Relaxed structures: Nb3SiC

In Nb3SiC, every Si atom was replaced by Sn or Pb. Each began in the structure of Nb3SiC, and the atoms and the lattice relaxed within its symmetry.

Nb3SiC (Cmcm), relaxed in PBEsol (GPAW):
{"group": "Cmcm", "cell": {"a": 3.304, "b": 10.33, "c": 8.26}, "sites": [["C", "4a", 0, 0, 0], ["Nb", "4c", 0, 0.0554, 0.75], ["Nb", "8f", 0, 0.3647, 0.5535], ["Si", "4c", 0, 0.2534, 0.25]]}
